Relaxed crystal structures

NaBa3NbO6 (R-3c), relaxed in r2SCANh:
{"group": "R-3c", "cell": {"a": 10.274, "c": 11.908}, "sites": [["Na", "6a", 0, 0, 0.25], ["Ba", "18e", 0.3522, 0, 0.25], ["Nb", "6b", 0, 0, 0], ["O", "36f", 0.0203, 0.1685, 0.4022]]}

NaBa3TaO6 (R-3c), relaxed in r2SCANh:
{"group": "R-3c", "cell": {"a": 10.28, "c": 11.914}, "sites": [["Na", "6a", 0, 0, 0.25], ["Ba", "18e", 0.3512, 0, 0.25], ["Ta", "6b", 0, 0, 0], ["O", "36f", 0.0201, 0.1681, 0.4023]]}

NaSr3TaO6 (R-3c), relaxed in r2SCANh:
{"group": "R-3c", "cell": {"a": 9.775, "c": 11.555}, "sites": [["Na", "6a", 0, 0, 0.25], ["Sr", "18e", 0.3508, 0, 0.25], ["Ta", "6b", 0, 0, 0], ["O", "36f", 0.0258, 0.1787, 0.4007]]}

NaLa3CdO6 (R-3c), relaxed in r2SCANh:
{"group": "R-3c", "cell": {"a": 9.91, "c": 11.522}, "sites": [["Na", "6a", 0, 0, 0.25], ["La", "18e", 0.3528, 0, 0.25], ["Cd", "6b", 0, 0, 0], ["O", "36f", 0.0375, 0.2067, 0.3916]]}

NaLa3CdO6 (R-3c), relaxed in r2SCANh:
{"group": "R-3c", "cell": {"a": 9.682, "c": 11.49}, "sites": [["Cd", "6a", 0, 0, 0.25], ["La", "18e", 0.3655, 0, 0.25], ["Na", "6b", 0, 0, 0], ["O", "36f", 0.0287, 0.1991, 0.3854]]}

NaLa3ZnO6 (R-3c), relaxed in r2SCANh:
{"group": "R-3c", "cell": {"a": 9.583, "c": 11.444}, "sites": [["Na", "6a", 0, 0, 0.25], ["La", "18e", 0.3607, 0, 0.25], ["Zn", "6b", 0, 0, 0], ["O", "36f", 0.0316, 0.1966, 0.3942]]}

NaLa3ZnO6 (R-3c), relaxed in r2SCANh:
{"group": "R-3c", "cell": {"a": 9.564, "c": 11.313}, "sites": [["Zn", "6a", 0, 0, 0.25], ["La", "18e", 0.3672, 0, 0.25], ["Na", "6b", 0, 0, 0], ["O", "36f", 0.0249, 0.1914, 0.3796]]}

NaBaLa3O6 (R-3c), relaxed in r2SCANh:
{"group": "R-3c", "cell": {"a": 10.09, "c": 11.656}, "sites": [["Ba", "6a", 0, 0, 0.25], ["La", "18e", 0.3593, 0, 0.25], ["Na", "6b", 0, 0, 0], ["O", "36f", 0.0404, 0.2146, 0.3944]]}

NaLu3ZnO6 (R-3c), relaxed in r2SCANh:
{"group": "R-3c", "cell": {"a": 9.056, "c": 10.645}, "sites": [["Na", "6a", 0, 0, 0.25], ["Lu", "18e", 0.3577, 0, 0.25], ["Zn", "6b", 0, 0, 0], ["O", "36f", 0.0388, 0.2075, 0.3956]]}

NaLa3HgO6 (R-3c), relaxed in r2SCANh:
{"group": "R-3c", "cell": {"a": 10.013, "c": 11.566}, "sites": [["Na", "6a", 0, 0, 0.25], ["La", "18e", 0.3532, 0, 0.25], ["Hg", "6b", 0, 0, 0], ["O", "36f", 0.0396, 0.2117, 0.3905]]}

NaYb3TaO6 (R-3c), no spin, relaxed in r2SCANh:
{"group": "R-3c", "cell": {"a": 9.355, "c": 11.23}, "sites": [["Na", "6a", 0, 0, 0.25], ["Yb", "18e", 0.3482, 0, 0.25], ["Ta", "6b", 0, 0, 0], ["O", "36f", 0.03, 0.1886, 0.3984]]}

NaBa3BiO6 (R-3c), relaxed in r2SCANh:
{"group": "R-3c", "cell": {"a": 10.404, "c": 12.09}, "sites": [["Na", "6a", 0, 0, 0.25], ["Ba", "18e", 0.3505, 0, 0.25], ["Bi", "6b", 0, 0, 0], ["O", "36f", 0.0212, 0.1747, 0.3975]]}
